Relaxed structures from a DFT study of Al substituting for Ni at the Σ5 (310)[001] symmetric tilt grain boundary in CsCl-type NiAl

They can include metastable forms and reference structures, such as a clean host or a free molecule. Learned potentials proposed many of the starting structures, and made any amorphous part.

A periodic cell (85 Al and 83 Ni atoms), relaxed in r2SCAN with the first 24 atoms held:
168
Lattice="8.5913 0 0 0 9.056 0 0 0 26.1439" pbc="T T T"
Ni 0 1.01 0
Ni 2.864 1.01 0
Ni 5.728 1.01 0
Al 1.432 5.395 0
Al 4.296 5.395 0
Al 7.159 5.395 0
Ni 0 7.196 1.179
Ni 2.864 7.196 1.179
Ni 5.728 7.196 1.179
Al 1.432 2.71 1.275
Al 4.296 2.71 1.275
Al 7.159 2.71 1.275
Al 1.432 0.002 1.853
Al 4.296 0.002 1.853
Al 7.159 0.002 1.853
Al 1.432 0.002 24.291
Al 4.296 0.002 24.291
Al 7.159 0.002 24.291
Al 1.432 2.71 24.869
Al 4.296 2.71 24.869
Al 7.159 2.71 24.869
Ni 0 7.196 24.965
Ni 2.864 7.196 24.965
Ni 5.728 7.196 24.965
Ni 0 4.572 1.998
Ni 2.864 4.572 2
Ni 5.728 4.572 2
Al 1.432 6.337 2.909
Al 4.296 6.337 2.908
Al 7.16 6.337 2.909
Ni 0 1.766 2.955
Ni 2.863 1.767 2.957
Ni 5.729 1.767 2.957
Ni 0.001 8.168 3.732
Ni 2.864 8.168 3.732
Ni 5.729 8.168 3.732
Al 1.431 3.622 3.836
Al 4.296 3.621 3.836
Al 7.162 3.622 3.836
Al 1.431 0.886 4.718
Al 4.296 0.888 4.715
Al 7.162 0.886 4.718
Ni 0.002 5.434 4.723
Ni 2.864 5.432 4.718
Ni 5.729 5.433 4.718
Ni 0.002 2.696 5.649
Ni 2.861 2.697 5.646
Ni 5.734 2.697 5.646
Al 1.433 7.255 5.58
Al 4.297 7.253 5.575
Al 7.162 7.255 5.58
Al 1.433 4.514 6.524
Al 4.298 4.513 6.521
Al 7.162 4.514 6.524
Ni 0.002 9.049 6.508
Ni 2.866 9.045 6.496
Ni 5.728 9.045 6.496
Al 1.438 1.784 7.442
Al 4.298 1.792 7.424
Al 7.158 1.784 7.442
Ni 0.002 6.336 7.39
Ni 2.868 6.334 7.38
Ni 5.727 6.335 7.38
Ni 0.002 3.595 8.338
Ni 2.865 3.595 8.332
Ni 5.731 3.595 8.332
Al 1.442 8.15 8.294
Al 4.298 8.148 8.289
Al 7.155 8.15 8.294
Al 1.44 5.407 9.207
Al 4.299 5.399 9.21
Al 7.157 5.407 9.207
Ni 0.003 0.894 9.256
Ni 2.909 0.9 9.257
Ni 5.686 0.899 9.257
Al 1.433 2.699 10.148
Al 7.165 2.699 10.148
Ni 0.004 7.243 10.056
Ni 2.897 7.252 10.064
Ni 5.703 7.252 10.063
Al 4.299 2.702 10.153
Al 1.505 9.052 10.991
Al 7.093 9.052 10.991
Ni 0.003 4.475 11.083
Ni 2.866 4.451 11.066
Ni 5.732 4.451 11.066
Al 4.299 9.028 11.197
Al 1.455 6.334 11.779
Al 4.3 6.341 11.803
Al 7.144 6.334 11.779
Ni 0.003 1.741 11.876
Ni 2.869 1.822 11.889
Ni 5.729 1.821 11.89
Al 1.429 3.611 13.074
Al 4.3 3.645 13.074
Al 7.171 3.612 13.073
Ni 2.717 8.094 13.071
Ni 5.886 8.095 13.073
Al 0.004 8.47 13.074
Ni 0.005 1.741 14.272
Ni 2.872 1.822 14.26
Ni 5.73 1.822 14.26
Al 4.301 6.34 14.343
Al 1.456 6.334 14.367
Al 7.146 6.334 14.368
Al 4.301 9.027 14.95
Ni 0.005 4.475 15.064
Ni 2.867 4.451 15.081
Ni 5.734 4.451 15.081
Al 1.508 9.051 15.155
Al 7.093 9.051 15.156
Al 1.435 2.699 16
Al 4.3 2.702 15.995
Al 7.166 2.699 16
Ni 0.005 7.244 16.09
Ni 2.898 7.251 16.083
Ni 5.703 7.251 16.084
Ni 0.004 0.893 16.891
Ni 2.912 0.899 16.89
Ni 5.688 0.899 16.891
Al 1.441 5.407 16.939
Al 4.3 5.399 16.936
Al 7.158 5.408 16.939
Ni 0.004 3.596 17.809
Ni 2.866 3.596 17.815
Ni 5.733 3.596 17.815
Al 1.443 8.148 17.851
Al 4.299 8.147 17.857
Al 7.156 8.148 17.852
Al 1.439 1.784 18.704
Al 4.299 1.792 18.723
Al 7.159 1.784 18.704
Ni 0.004 6.335 18.756
Ni 2.869 6.333 18.766
Ni 5.728 6.333 18.766
Al 1.434 4.514 19.622
Al 4.298 4.513 19.625
Al 7.163 4.514 19.622
Ni 0.003 9.049 19.638
Ni 2.867 9.045 19.65
Ni 5.729 9.045 19.649
Ni 0.003 2.696 20.495
Ni 2.862 2.698 20.499
Ni 5.735 2.698 20.499
Al 1.433 7.254 20.566
Al 4.298 7.252 20.57
Al 7.163 7.254 20.565
Al 1.431 0.887 21.427
Al 4.297 0.889 21.43
Al 7.163 0.887 21.427
Ni 0.002 5.434 21.421
Ni 2.865 5.432 21.426
Ni 5.73 5.432 21.426
Al 1.432 3.622 22.309
Al 4.297 3.622 22.309
Al 7.162 3.622 22.308
Ni 0.001 8.168 22.412
Ni 2.864 8.168 22.412
Ni 5.729 8.168 22.412
Ni 0 1.767 23.188
Ni 2.863 1.768 23.186
Ni 5.729 1.768 23.186
Al 1.432 6.337 23.236
Al 4.296 6.337 23.237
Al 7.161 6.337 23.235
Ni 0.001 4.572 24.147
Ni 2.864 4.572 24.145
Ni 5.728 4.572 24.145

A periodic cell (85 Al and 83 Ni atoms), relaxed in r2SCAN with the first 24 atoms held:
168
Lattice="8.5913 0 0 0 9.056 0 0 0 26.1439" pbc="T T T"
Ni 0 1.01 0
Ni 2.864 1.01 0
Ni 5.728 1.01 0
Al 1.432 5.395 0
Al 4.296 5.395 0
Al 7.159 5.395 0
Ni 0 7.196 1.179
Ni 2.864 7.196 1.179
Ni 5.728 7.196 1.179
Al 1.432 2.71 1.275
Al 4.296 2.71 1.275
Al 7.159 2.71 1.275
Al 1.432 0.002 1.853
Al 4.296 0.002 1.853
Al 7.159 0.002 1.853
Al 1.432 0.002 24.291
Al 4.296 0.002 24.291
Al 7.159 0.002 24.291
Al 1.432 2.71 24.869
Al 4.296 2.71 24.869
Al 7.159 2.71 24.869
Ni 0 7.196 24.965
Ni 2.864 7.196 24.965
Ni 5.728 7.196 24.965
Ni 0 4.572 2.006
Ni 2.864 4.573 2.007
Ni 5.728 4.573 2.007
Al 1.431 6.344 2.911
Al 4.296 6.344 2.91
Al 7.161 6.344 2.911
Ni 0 1.773 2.961
Ni 2.864 1.774 2.963
Ni 5.727 1.774 2.963
Ni 0.001 8.181 3.732
Ni 2.864 8.182 3.729
Ni 5.73 8.182 3.729
Al 1.433 3.629 3.847
Al 4.296 3.628 3.849
Al 7.16 3.629 3.847
Al 1.431 0.902 4.729
Al 4.296 0.905 4.73
Al 7.161 0.902 4.729
Ni 0.002 5.446 4.725
Ni 2.862 5.449 4.72
Ni 5.732 5.449 4.72
Al 1.431 7.279 5.579
Al 4.297 7.284 5.566
Al 7.163 7.279 5.579
Ni 0.002 2.704 5.662
Ni 2.861 2.707 5.673
Ni 5.734 2.708 5.673
Ni 0.002 0.015 6.526
Ni 2.86 0.016 6.514
Ni 5.734 0.016 6.515
Al 1.426 4.535 6.537
Al 4.297 4.54 6.523
Al 7.17 4.535 6.537
Ni 0.002 6.386 7.385
Ni 2.877 6.381 7.361
Ni 5.718 6.381 7.361
Al 1.433 1.809 7.472
Al 4.298 1.808 7.475
Al 7.162 1.809 7.472
Ni 2.878 3.651 8.342
Ni 5.718 3.651 8.342
Al 1.437 8.193 8.33
Al 4.298 8.17 8.292
Al 7.159 8.193 8.33
Ni 0.002 3.659 8.43
Al 1.476 5.516 9.168
Al 4.298 5.455 9.232
Al 7.121 5.517 9.168
Ni 0.002 0.893 9.335
Ni 2.917 0.863 9.335
Ni 5.678 0.864 9.335
Al 1.518 2.635 10.086
Al 7.078 2.635 10.087
Ni 0.004 7.337 10.131
Ni 2.904 7.328 10.095
Ni 5.695 7.327 10.094
Al 4.298 2.77 10.171
Al 0.003 4.444 11.146
Ni 2.754 4.506 11.088
Ni 5.845 4.506 11.089
Al 7.165 0.063 11.25
Al 4.299 0.021 11.268
Al 1.433 0.063 11.251
Al 4.299 6.345 11.809
Al 1.503 6.482 11.816
Al 7.096 6.482 11.816
Ni 2.885 1.904 11.907
Ni 5.712 1.904 11.907
Ni 0.003 2.03 11.866
Al 4.3 3.67 13.094
Ni 0.003 8.04 13.104
Ni 2.884 8.07 13.127
Ni 5.715 8.071 13.127
Al 1.505 3.59 13.226
Al 7.095 3.589 13.226
Ni 0.005 1.771 14.245
Ni 2.9 1.776 14.277
Ni 5.7 1.776 14.277
Al 1.434 6.291 14.357
Al 4.3 6.307 14.362
Al 7.167 6.291 14.358
Al 1.439 8.998 14.98
Al 4.3 8.985 15.01
Al 7.161 8.998 14.98
Ni 0.004 4.439 15.118
Ni 2.886 4.445 15.14
Ni 5.714 4.445 15.14
Al 1.439 2.654 16.002
Al 4.3 2.66 16.024
Al 7.161 2.654 16.002
Ni 0.004 7.23 16.063
Ni 2.86 7.223 16.07
Ni 5.74 7.223 16.07
Ni 0.004 0.836 16.833
Ni 2.865 0.834 16.849
Ni 5.733 0.835 16.849
Al 1.432 5.39 16.954
Al 4.299 5.397 16.965
Al 7.166 5.39 16.954
Ni 0.003 3.57 17.807
Ni 2.864 3.574 17.819
Ni 5.734 3.574 17.818
Al 1.432 8.122 17.834
Al 4.299 8.119 17.836
Al 7.166 8.122 17.834
Al 1.432 1.753 18.683
Al 4.298 1.754 18.688
Al 7.165 1.753 18.683
Ni 0.003 6.323 18.778
Ni 2.863 6.324 18.777
Ni 5.734 6.324 18.777
Al 1.432 4.495 19.623
Al 4.298 4.497 19.625
Al 7.164 4.496 19.623
Ni 0.002 9.024 19.633
Ni 2.864 9.025 19.628
Ni 5.732 9.025 19.627
Ni 0.002 2.672 20.479
Ni 2.864 2.674 20.478
Ni 5.731 2.674 20.478
Al 1.433 7.243 20.572
Al 4.297 7.243 20.57
Al 7.161 7.243 20.572
Al 1.433 0.873 21.419
Al 4.297 0.874 21.417
Al 7.16 0.874 21.419
Ni 0.001 5.421 21.429
Ni 2.865 5.422 21.428
Ni 5.729 5.422 21.427
Al 1.433 3.608 22.3
Al 4.297 3.608 22.299
Al 7.16 3.608 22.3
Ni 0.001 8.162 22.415
Ni 2.865 8.161 22.414
Ni 5.728 8.161 22.414
Ni 0 1.761 23.181
Ni 2.864 1.761 23.18
Ni 5.728 1.761 23.18
Al 1.432 6.331 23.238
Al 4.296 6.331 23.237
Al 7.16 6.331 23.237
Ni 0 4.566 24.14
Ni 2.865 4.567 24.14
Ni 5.727 4.566 24.139

A periodic cell (85 Al and 83 Ni atoms), relaxed in r2SCAN with the first 24 atoms held:
168
Lattice="8.5913 0 0 0 9.056 0 0 0 26.1439" pbc="T T T"
Ni 0 1.01 0
Ni 2.864 1.01 0
Ni 5.728 1.01 0
Al 1.432 5.395 0
Al 4.296 5.395 0
Al 7.159 5.395 0
Ni 0 7.196 1.179
Ni 2.864 7.196 1.179
Ni 5.728 7.196 1.179
Al 1.432 2.71 1.275
Al 4.296 2.71 1.275
Al 7.159 2.71 1.275
Al 1.432 0.002 1.853
Al 4.296 0.002 1.853
Al 7.159 0.002 1.853
Al 1.432 0.002 24.291
Al 4.296 0.002 24.291
Al 7.159 0.002 24.291
Al 1.432 2.71 24.869
Al 4.296 2.71 24.869
Al 7.159 2.71 24.869
Ni 0 7.196 24.965
Ni 2.864 7.196 24.965
Ni 5.728 7.196 24.965
Ni 0 4.57 2.007
Ni 2.863 4.57 2.008
Ni 5.729 4.57 2.008
Al 1.432 6.34 2.91
Al 4.296 6.339 2.911
Al 7.16 6.34 2.911
Ni 0 1.772 2.959
Ni 2.858 1.776 2.956
Ni 5.733 1.775 2.956
Ni 0.001 8.175 3.736
Ni 2.863 8.175 3.73
Ni 5.731 8.175 3.73
Al 4.297 3.625 3.848
Al 1.431 3.622 3.851
Al 7.162 3.622 3.851
Al 1.432 0.901 4.722
Al 4.296 0.909 4.699
Al 7.16 0.901 4.723
Ni 0.001 5.439 4.724
Ni 2.861 5.438 4.723
Ni 5.734 5.438 4.723
Al 1.432 7.263 5.581
Al 4.297 7.26 5.573
Al 7.163 7.263 5.581
Ni 0.002 2.699 5.686
Ni 2.865 2.699 5.676
Ni 5.729 2.699 5.676
Ni 0.002 0.013 6.494
Ni 2.902 0.016 6.471
Ni 5.691 0.016 6.47
Al 1.431 4.537 6.534
Al 4.297 4.527 6.529
Al 7.165 4.538 6.534
Ni 2.882 6.364 7.388
Ni 5.712 6.364 7.387
Al 1.43 1.791 7.488
Al 4.298 1.776 7.485
Al 7.165 1.791 7.488
Ni 0.002 6.391 7.457
Al 1.509 8.217 8.221
Al 7.087 8.217 8.219
Ni 0.002 3.627 8.35
Ni 2.874 3.6 8.333
Ni 5.72 3.602 8.332
Al 4.298 8.174 8.358
Al 1.484 5.393 9.209
Al 7.113 5.393 9.208
Al 4.298 5.466 9.22
Ni 0.001 0.801 9.409
Ni 2.857 0.884 9.373
Ni 5.74 0.883 9.374
Al 4.299 2.728 10.119
Ni 2.772 7.33 10.129
Ni 5.828 7.33 10.13
Al 0.003 7.409 10.121
Al 1.434 2.722 10.156
Al 7.162 2.723 10.156
Ni 0.003 4.512 11.053
Ni 2.897 4.497 11.061
Ni 5.7 4.498 11.06
Al 4.299 0.026 11.26
Al 1.508 0.112 11.407
Al 7.089 0.113 11.409
Al 4.299 6.382 11.786
Ni 0.003 1.94 11.905
Ni 2.917 1.962 11.899
Ni 5.68 1.962 11.899
Al 1.495 6.292 11.884
Al 7.104 6.291 11.885
Al 1.438 3.657 13.103
Al 4.3 3.685 13.116
Al 7.161 3.657 13.102
Ni 0.004 7.994 13.078
Ni 2.894 8.014 13.136
Ni 5.705 8.014 13.136
Ni 0.004 1.808 14.262
Ni 2.867 1.804 14.255
Ni 5.733 1.803 14.255
Al 1.431 6.309 14.403
Al 4.3 6.3 14.365
Al 7.169 6.309 14.403
Al 1.434 9.011 14.965
Al 4.299 9.015 14.979
Al 7.166 9.011 14.965
Ni 0.004 4.443 15.122
Ni 2.869 4.444 15.115
Ni 5.731 4.444 15.115
Al 1.438 2.67 15.998
Al 4.3 2.669 15.996
Al 7.162 2.67 15.998
Ni 2.874 7.25 16.073
Ni 0.004 7.254 16.082
Ni 5.725 7.25 16.073
Ni 0.004 0.847 16.833
Ni 5.732 0.85 16.835
Ni 2.866 0.85 16.835
Al 1.437 5.399 16.957
Al 4.299 5.401 16.95
Al 7.161 5.399 16.957
Ni 0.003 3.578 17.809
Ni 2.869 3.578 17.811
Ni 5.729 3.578 17.81
Al 1.437 8.136 17.837
Al 4.299 8.136 17.838
Al 7.16 8.136 17.838
Al 1.434 1.761 18.68
Al 4.298 1.761 18.68
Al 7.162 1.761 18.68
Ni 0.003 6.333 18.774
Ni 2.867 6.331 18.775
Ni 5.729 6.332 18.775
Al 1.434 4.502 19.62
Al 4.298 4.502 19.62
Al 7.162 4.502 19.62
Ni 0.002 9.034 19.632
Ni 2.866 9.035 19.632
Ni 5.73 9.035 19.632
Ni 0.002 2.679 20.475
Ni 2.866 2.679 20.477
Ni 5.729 2.679 20.477
Al 1.434 7.249 20.57
Al 4.297 7.249 20.57
Al 7.161 7.249 20.57
Al 1.433 0.879 21.419
Al 4.297 0.879 21.419
Al 7.161 0.879 21.419
Ni 0.001 5.425 21.425
Ni 2.865 5.425 21.426
Ni 5.729 5.425 21.426
Al 1.433 3.611 22.299
Al 4.297 3.611 22.299
Al 7.161 3.611 22.299
Ni 0.001 8.164 22.414
Ni 2.865 8.165 22.414
Ni 5.728 8.165 22.414
Ni 0 1.762 23.182
Ni 2.864 1.764 23.181
Ni 5.727 1.764 23.181
Al 1.432 6.333 23.236
Al 4.296 6.333 23.236
Al 7.16 6.333 23.236
Ni 0 4.567 24.139
Ni 2.864 4.567 24.139
Ni 5.728 4.567 24.139

A periodic cell (85 Al and 83 Ni atoms), relaxed in r2SCAN with the first 24 atoms held:
168
Lattice="8.5913 0 0 0 9.056 0 0 0 26.1439" pbc="T T T"
Ni 0 1.01 0
Ni 2.864 1.01 0
Ni 5.728 1.01 0
Al 1.432 5.395 0
Al 4.296 5.395 0
Al 7.159 5.395 0
Ni 0 7.196 1.179
Ni 2.864 7.196 1.179
Ni 5.728 7.196 1.179
Al 1.432 2.71 1.275
Al 4.296 2.71 1.275
Al 7.159 2.71 1.275
Al 1.432 0.002 1.853
Al 4.296 0.002 1.853
Al 7.159 0.002 1.853
Al 1.432 0.002 24.291
Al 4.296 0.002 24.291
Al 7.159 0.002 24.291
Al 1.432 2.71 24.869
Al 4.296 2.71 24.869
Al 7.159 2.71 24.869
Ni 0 7.196 24.965
Ni 2.864 7.196 24.965
Ni 5.728 7.196 24.965
Ni 0 4.56 2.005
Ni 2.864 4.56 2.007
Ni 5.728 4.56 2.007
Al 1.432 6.318 2.906
Al 4.296 6.319 2.906
Al 7.16 6.318 2.906
Ni 0 1.752 2.958
Ni 2.865 1.751 2.957
Ni 5.726 1.751 2.957
Ni 0.001 8.144 3.737
Ni 2.866 8.144 3.729
Ni 5.728 8.144 3.729
Al 1.432 3.591 3.843
Al 4.296 3.591 3.842
Al 7.161 3.591 3.844
Al 1.435 0.854 4.712
Al 4.296 0.851 4.717
Al 7.157 0.854 4.712
Ni 0.002 5.394 4.722
Ni 2.865 5.394 4.721
Ni 5.729 5.394 4.721
Al 1.437 7.206 5.57
Al 4.297 7.213 5.57
Al 7.157 7.206 5.57
Ni 0.002 2.64 5.661
Ni 2.864 2.642 5.656
Ni 5.731 2.642 5.656
Al 1.433 4.453 6.526
Al 4.297 4.455 6.519
Al 7.162 4.453 6.526
Ni 0.001 8.981 6.469
Ni 2.859 8.993 6.493
Ni 5.736 8.993 6.493
Al 4.298 1.713 7.446
Ni 0.002 6.278 7.369
Ni 2.868 6.276 7.365
Ni 5.727 6.276 7.365
Al 1.43 1.708 7.454
Al 7.166 1.707 7.454
Ni 0.002 3.515 8.344
Ni 2.877 3.517 8.332
Ni 5.719 3.516 8.332
Al 1.434 8.084 8.288
Al 4.298 8.089 8.281
Al 7.162 8.084 8.288
Al 1.438 5.33 9.192
Al 4.298 5.311 9.195
Al 7.159 5.33 9.192
Ni 0.003 0.791 9.324
Ni 2.882 0.81 9.293
Ni 5.713 0.81 9.292
Ni 2.901 7.143 10.023
Ni 5.697 7.143 10.022
Ni 0.004 7.165 10.049
Al 1.446 2.625 10.126
Al 7.15 2.625 10.126
Al 4.299 2.607 10.185
Ni 0.003 4.381 11.044
Ni 2.863 4.372 11.068
Ni 5.735 4.372 11.068
Al 1.517 8.856 11.058
Al 7.08 8.855 11.056
Al 4.299 8.965 11.161
Al 1.447 6.252 11.768
Al 4.3 6.264 11.776
Al 7.152 6.252 11.768
Ni 2.79 1.731 11.916
Ni 5.807 1.731 11.916
Al 0.001 1.573 12.217
Ni 0.004 8.021 12.918
Ni 2.869 8.042 13.028
Ni 5.732 8.044 13.028
Al 4.301 3.636 13.072
Al 1.461 3.751 13.132
Al 7.14 3.751 13.133
Ni 2.842 1.978 14.286
Ni 5.76 1.978 14.286
Al 1.435 6.419 14.324
Al 4.301 6.415 14.325
Al 7.167 6.419 14.324
Ni 0.005 2.087 14.405
Al 1.416 0.083 14.847
Al 4.3 0.089 14.846
Al 7.185 0.083 14.848
Ni 0.005 4.599 15.148
Ni 2.887 4.582 15.106
Ni 5.715 4.582 15.107
Al 4.3 2.791 16.012
Ni 0.005 7.351 16.013
Ni 2.866 7.377 15.995
Ni 5.734 7.377 15.995
Al 1.476 2.825 16.068
Al 7.125 2.825 16.068
Ni 0.004 0.949 16.79
Ni 2.869 0.928 16.783
Ni 5.73 0.928 16.783
Al 1.447 5.525 16.938
Al 4.3 5.529 16.931
Al 7.152 5.525 16.938
Ni 0.004 3.701 17.829
Ni 2.888 3.704 17.836
Ni 5.71 3.703 17.836
Al 1.434 8.225 17.793
Al 4.299 8.221 17.792
Al 7.165 8.225 17.793
Al 1.439 1.842 18.661
Al 4.299 1.836 18.655
Al 7.159 1.842 18.661
Ni 0.003 6.417 18.759
Ni 2.868 6.423 18.758
Ni 5.729 6.423 18.758
Ni 0.003 0.047 19.593
Ni 2.867 0.043 19.595
Ni 5.729 0.044 19.595
Al 1.437 4.585 19.625
Al 4.298 4.591 19.634
Al 7.159 4.585 19.625
Ni 0.002 2.741 20.462
Ni 2.869 2.738 20.466
Ni 5.727 2.738 20.465
Al 1.433 7.312 20.557
Al 4.298 7.311 20.559
Al 7.162 7.312 20.557
Al 1.433 0.924 21.399
Al 4.297 0.922 21.4
Al 7.161 0.924 21.399
Ni 0.001 5.478 21.427
Ni 2.864 5.48 21.434
Ni 5.73 5.48 21.434
Al 1.433 3.644 22.295
Al 4.297 3.645 22.298
Al 7.161 3.644 22.295
Ni 0.001 8.199 22.409
Ni 2.864 8.198 22.41
Ni 5.729 8.197 22.41
Ni 0 1.782 23.174
Ni 2.864 1.782 23.172
Ni 5.728 1.782 23.172
Al 1.431 6.358 23.234
Al 4.296 6.358 23.235
Al 7.161 6.358 23.233
Ni 0.001 4.579 24.138
Ni 2.863 4.58 24.14
Ni 5.729 4.58 24.139

A periodic cell (84 Al and 84 Ni atoms), relaxed in r2SCAN with the first 24 atoms held:
168
Lattice="8.5913 0 0 0 9.056 0 0 0 26.1439" pbc="T T T"
Ni 0 1.01 0
Ni 2.864 1.01 0
Ni 5.728 1.01 0
Al 1.432 5.395 0
Al 4.296 5.395 0
Al 7.159 5.395 0
Ni 0 7.196 1.179
Ni 2.864 7.196 1.179
Ni 5.728 7.196 1.179
Al 1.432 2.71 1.275
Al 4.296 2.71 1.275
Al 7.159 2.71 1.275
Al 1.432 0.002 1.853
Al 4.296 0.002 1.853
Al 7.159 0.002 1.853
Al 1.432 0.002 24.291
Al 4.296 0.002 24.291
Al 7.159 0.002 24.291
Al 1.432 2.71 24.869
Al 4.296 2.71 24.869
Al 7.159 2.71 24.869
Ni 0 7.196 24.965
Ni 2.864 7.196 24.965
Ni 5.728 7.196 24.965
Ni 2.859 4.563 2.006
Ni 5.723 4.565 2.008
Ni 8.585 4.566 2.007
Al 1.427 6.328 2.907
Al 4.289 6.327 2.909
Al 7.152 6.328 2.91
Ni 2.858 1.761 2.961
Ni 5.722 1.76 2.958
Ni 8.584 1.756 2.956
Ni 2.857 8.16 3.724
Ni 5.72 8.158 3.731
Ni 8.58 8.157 3.738
Al 1.419 3.604 3.843
Al 4.286 3.603 3.844
Al 7.151 3.605 3.845
Al 1.414 0.87 4.715
Al 4.289 0.872 4.718
Al 7.145 0.871 4.719
Ni 2.851 5.405 4.72
Ni 5.715 5.412 4.731
Ni 8.579 5.416 4.726
Al 1.419 7.233 5.564
Al 4.281 7.235 5.567
Al 7.139 7.234 5.581
Ni 2.841 2.664 5.662
Ni 5.719 2.669 5.659
Ni 8.574 2.663 5.662
Al 1.401 4.479 6.529
Al 4.279 4.473 6.528
Al 7.151 4.481 6.533
Ni 2.844 9.02 6.471
Ni 5.716 9.021 6.511
Ni 8.564 9.013 6.502
Ni 2.844 6.301 7.351
Ni 5.7 6.307 7.366
Ni 8.573 6.32 7.36
Al 1.417 1.74 7.46
Al 7.141 1.74 7.464
Al 4.26 1.75 7.452
Ni 5.732 3.55 8.336
Ni 2.811 3.561 8.332
Al 1.44 8.118 8.272
Al 4.245 8.133 8.273
Ni 8.563 3.528 8.378
Al 7.129 8.127 8.35
Al 4.241 5.345 9.192
Al 1.424 5.369 9.193
Al 7.139 5.379 9.185
Ni 0.038 0.826 9.252
Ni 2.818 0.842 9.348
Ni 5.636 0.869 9.255
Ni 5.588 7.128 9.961
Ni 0.078 7.181 9.998
Al 4.247 2.698 10.101
Ni 2.845 7.251 10.077
Al 1.37 2.647 10.225
Al 7.163 2.571 10.216
Ni 7.086 8.847 10.894
Ni 8.534 4.509 11.015
Ni 2.813 4.402 11.081
Ni 5.747 4.451 11.05
Al 4.366 8.962 11.146
Al 1.318 9.014 11.191
Al 7.119 6.477 11.71
Al 1.424 6.306 11.779
Al 4.275 6.299 11.776
Ni 2.902 1.766 11.894
Ni 5.575 1.863 11.855
Al 7.607 1.035 12.647
Ni 2.873 8.078 12.993
Al 1.432 3.648 13.057
Al 4.308 3.662 13.076
Al 7.172 3.737 13.071
Ni 0.048 7.944 13.098
Ni 5.791 8.161 13.117
Ni 2.887 1.921 14.261
Ni 5.816 1.879 14.255
Al 1.499 6.367 14.338
Al 4.337 6.411 14.322
Al 7.178 6.37 14.323
Ni 0.088 2.024 14.37
Al 1.468 0.038 14.896
Al 4.312 0.047 14.914
Al 7.219 0.014 15.061
Ni 0.041 4.534 15.109
Ni 2.925 4.537 15.078
Ni 5.754 4.528 15.07
Al 4.337 2.752 15.995
Al 7.175 2.772 16.039
Ni 0.051 7.294 16.021
Ni 2.903 7.322 16.043
Ni 5.747 7.324 16.031
Al 1.522 2.788 16.058
Ni 0.069 0.938 16.842
Ni 2.9 0.904 16.814
Ni 5.743 0.92 16.829
Al 1.474 5.471 16.933
Al 4.331 5.476 16.923
Al 7.186 5.473 16.926
Ni 0.031 3.657 17.822
Ni 2.918 3.668 17.833
Ni 5.744 3.657 17.821
Al 1.461 8.189 17.81
Al 4.326 8.191 17.817
Al 7.197 8.191 17.809
Al 1.471 1.822 18.685
Al 4.32 1.815 18.676
Al 7.185 1.818 18.676
Ni 0.026 6.379 18.752
Ni 2.893 6.384 18.758
Ni 5.756 6.387 18.754
Ni 0.025 0.023 19.607
Ni 2.887 0.017 19.615
Ni 5.754 0.02 19.61
Al 1.456 4.556 19.624
Al 4.325 4.561 19.63
Al 7.181 4.556 19.621
Ni 0.019 2.724 20.475
Ni 2.889 2.722 20.48
Ni 5.748 2.719 20.478
Al 1.45 7.285 20.557
Al 4.317 7.287 20.56
Al 7.181 7.287 20.556
Al 1.447 0.909 21.409
Al 4.312 0.907 21.409
Al 7.176 0.908 21.408
Ni 0.015 5.458 21.428
Ni 2.88 5.461 21.428
Ni 5.747 5.461 21.431
Al 1.445 3.635 22.3
Al 4.31 3.636 22.302
Al 7.172 3.634 22.3
Ni 0.011 8.186 22.407
Ni 2.874 8.185 22.409
Ni 5.74 8.185 22.408
Ni 0.007 1.775 23.179
Ni 2.871 1.776 23.176
Ni 5.735 1.775 23.177
Al 1.439 6.35 23.233
Al 4.303 6.35 23.234
Al 7.168 6.35 23.234
Ni 0.006 4.577 24.142
Ni 2.869 4.577 24.142
Ni 5.734 4.578 24.142
